Relaxed surfaces of BiAlO3 (Pcca)

Miller indices refer to the conventional cell with roughly a = 5.3 Å, b = 5.0 Å, c = 9.8 Å. A slab's termination, or an adsorbate's site, needn't be the most stable one. Unless it was free, the lattice is the bulk crystal's, which may come from another functional.

A (101) slab (12 Al, 12 Bi and 36 O atoms), relaxed in r2SCAN:
60
Lattice="5.052 0 0 0 11.2499 0 0 0 28.0495" pbc="T T F"
O 1.897 2.472 7.029
Bi 0.307 1.313 7.441
O 3.244 7.472 7.515
Bi 4.691 8.849 7.712
Al 2.599 3.369 8.333
O 2.15 5.048 8.439
O 4.315 2.947 8.484
O 1.47 11.173 8.484
Al 2.366 6.744 8.824
O 0.788 7.618 8.96
O 3.74 9.523 9.5
O 1.741 2.931 9.888
Bi 0.212 4.484 9.921
Al 2.388 10.665 9.908
O 2.996 6.747 10.484
O 3.111 0.726 10.813
O 1.182 9.969 10.996
Bi 4.945 8.276 11.076
Al 2.697 2.361 11.278
O 4.189 3.306 11.416
O 1.285 5.049 11.872
Al 2.511 6.293 12.131
Bi 5.032 0.24 12.298
O 3.851 9.668 12.483
O 1.95 2.324 12.874
O 1.84 7.756 12.88
O 3.89 5.824 13.13
Bi 0.081 4.021 13.363
Al 2.47 9.286 13.545
O 1.18 10.456 13.854
O 3.872 0.794 14.195
Al 2.582 1.964 14.505
Bi 4.971 7.229 14.687
O 1.162 5.426 14.919
O 3.212 3.494 15.17
O 3.102 8.925 15.176
O 1.201 1.582 15.567
Bi 0.02 11.01 15.751
Al 2.541 4.957 15.918
O 3.766 6.201 16.178
O 0.863 7.944 16.634
Al 2.355 8.889 16.772
Bi 0.107 2.974 16.973
O 3.87 1.281 17.054
O 1.941 10.523 17.236
O 2.056 4.503 17.565
Al 2.664 0.585 18.142
Bi 4.84 6.766 18.128
O 3.311 8.319 18.162
O 1.312 1.727 18.549
O 4.264 3.632 19.089
Al 2.686 4.506 19.225
O 3.582 0.077 19.566
O 2.902 6.202 19.61
O 0.737 8.303 19.566
Al 2.453 7.881 19.717
Bi 0.361 2.401 20.338
O 1.808 3.778 20.534
Bi 4.745 9.937 20.609
O 3.155 8.777 21.02

A (100) slab (16 Al, 16 Bi and 48 O atoms), relaxed in r2SCAN:
80
Lattice="9.9042 0 0 0 10.104 0 0 0 25.1308" pbc="T T F"
Bi 5.604 5.017 7.415
Bi 0.652 5.087 7.415
O 4.402 3.392 7.589
O 9.354 6.712 7.589
O 9.199 1.717 7.724
O 4.247 8.387 7.724
O 7.242 3.942 7.933
O 2.29 6.162 7.933
Bi 0.847 0.627 8.409
Bi 5.799 9.477 8.409
Al 8.372 2.902 8.722
Al 3.42 7.202 8.722
O 4.543 0.905 9.142
Al 4.225 2.642 9.126
Al 9.177 7.462 9.126
O 9.495 9.199 9.142
O 9.69 4.081 9.179
O 4.738 6.023 9.179
O 2.677 2.961 9.853
O 7.629 7.143 9.853
O 7.696 2.112 10.154
O 2.743 7.992 10.154
O 0.602 1.301 10.422
O 5.263 3.428 10.404
O 0.311 6.676 10.404
O 5.555 8.803 10.422
Bi 8.944 5.027 11.071
Bi 3.992 5.077 11.071
Bi 8.823 0.065 11.214
Al 1.611 2.564 11.163
Al 6.563 7.54 11.163
Bi 3.871 10.039 11.214
Al 6.436 2.467 11.333
Al 1.484 7.637 11.333
O 0.735 3.933 11.911
O 5.687 6.171 11.911
O 5.599 1.049 12.002
O 0.647 9.055 12.002
O 2.589 1.835 12.46
O 7.541 8.269 12.46
O 7.315 3.217 12.671
O 2.363 6.887 12.671
O 4.305 4.003 13.129
O 9.258 6.101 13.129
O 9.169 1.119 13.22
O 4.217 8.985 13.22
Al 3.468 2.585 13.798
Al 8.42 7.518 13.798
Bi 1.081 4.987 13.917
Bi 6.033 5.117 13.917
Al 8.293 2.488 13.968
Al 3.341 7.616 13.968
Bi 0.96 0.025 14.06
Bi 5.912 10.079 14.06
O 4.641 1.624 14.726
O 9.302 3.751 14.709
O 4.35 6.353 14.709
O 9.594 8.48 14.726
O 2.209 2.94 14.976
O 7.161 7.164 14.976
O 7.228 2.091 15.278
O 2.275 8.013 15.278
O 0.214 0.971 15.951
Al 5.679 2.41 16.004
O 5.361 4.147 15.989
O 0.409 5.957 15.989
Al 0.727 7.694 16.004
O 5.167 9.133 15.951
Al 1.532 2.15 16.408
Al 6.485 7.954 16.408
Bi 9.058 4.425 16.722
Bi 4.105 5.679 16.722
O 2.662 1.11 17.198
O 7.615 8.994 17.198
O 0.705 3.335 17.407
O 5.657 6.769 17.407
O 5.503 1.66 17.542
O 0.55 8.444 17.542
Bi 4.3 0.035 17.716
Bi 9.252 10.069 17.716

A (010) slab (12 Al, 12 Bi and 36 O atoms), relaxed in r2SCAN:
60
Lattice="5.3354 0 0 0 9.9042 0 0 0 29.616" pbc="T T F"
Bi 1.273 1.146 7.6
Bi 1.395 6.098 7.6
O 4.697 0.975 8.295
O 0.772 4.307 8.302
O 3.306 5.927 8.295
O 1.896 9.259 8.302
O 2.25 2.186 9.263
O 0.417 7.138 9.263
Al 3.888 1.528 9.73
Al 4.115 6.48 9.73
Al 1.153 3.527 9.804
Al 1.515 8.479 9.804
O 5.041 2.69 10.437
O 2.962 7.642 10.437
O 2.081 4.371 11.046
O 0.587 9.324 11.046
O 3.264 0.519 11.063
O 4.739 5.471 11.063
Bi 1.332 1.091 12.31
Bi 3.969 3.882 12.255
Bi 1.336 6.043 12.31
Bi 4.034 8.834 12.255
O 0.596 4.412 13.45
O 2.072 9.364 13.45
O 4.751 0.653 13.468
O 3.252 5.605 13.468
O 2.449 2.327 14.223
O 0.218 7.279 14.223
Al 3.906 1.467 14.792
Al 1.238 3.485 14.824
Al 4.097 6.419 14.792
Al 1.43 8.437 14.824
O 5.117 2.625 15.393
O 2.886 7.577 15.393
O 2.083 4.299 16.148
O 0.585 9.251 16.148
O 3.264 0.54 16.166
O 4.739 5.492 16.166
Bi 4 3.861 17.306
Bi 4.003 8.813 17.306
Bi 1.301 1.07 17.361
Bi 1.366 6.022 17.361
O 4.749 0.581 18.57
O 0.597 4.434 18.553
O 3.255 5.533 18.57
O 2.071 9.386 18.553
O 2.373 2.262 19.179
O 0.295 7.214 19.179
Al 3.82 1.426 19.812
Al 4.183 6.378 19.812
Al 1.22 3.424 19.886
Al 1.447 8.376 19.886
O 4.918 2.766 20.353
O 3.085 7.718 20.353
O 3.44 0.645 21.314
O 2.029 3.977 21.321
O 4.563 5.597 21.314
O 0.639 8.929 21.321
Bi 3.94 3.806 22.016
Bi 4.063 8.758 22.016

A (001) slab (8 Al, 8 Bi and 24 O atoms), relaxed in r2SCAN:
40
Lattice="5.052 0 0 0 5.3354 0 0 0 34.2683" pbc="T T F"
O 3.296 2.941 7.418
Bi 4.776 4.065 8.36
Al 2.669 2.071 8.775
O 0.934 2.128 9.025
O 3.543 0.594 9.249
O 3.442 3.233 9.995
O 0.861 4.704 10.521
Bi 4.951 1.262 10.772
Al 2.368 4.051 11.178
O 1.96 2.653 12.209
O 3.135 5.325 12.153
Al 2.482 1.282 13.209
Bi 4.992 3.893 13.568
O 1.107 0.502 14.021
O 3.781 2 14.177
O 1.128 3.158 15.219
O 3.795 4.661 15.197
Bi 5.003 1.22 15.738
Al 2.511 3.835 16.106
O 3.109 2.458 17.068
O 1.943 5.126 17.2
Al 2.541 1.167 18.163
Bi 0.049 3.888 18.53
O 3.924 0.49 19.05
O 1.257 1.993 19.071
O 1.271 4.668 20.092
O 3.945 3.17 20.248
Bi 0.06 1.226 20.701
Al 2.57 3.949 21.059
O 1.917 2.658 22.115
O 3.092 5.321 22.06
Al 2.684 1.384 23.09
Bi 0.101 3.93 23.496
O 4.191 2.036 23.748
O 1.61 0.565 24.274
O 1.509 3.262 25.019
O 4.118 4.796 25.243
Al 2.383 4.738 25.493
Bi 0.276 1.397 25.908
O 1.756 0.274 26.851
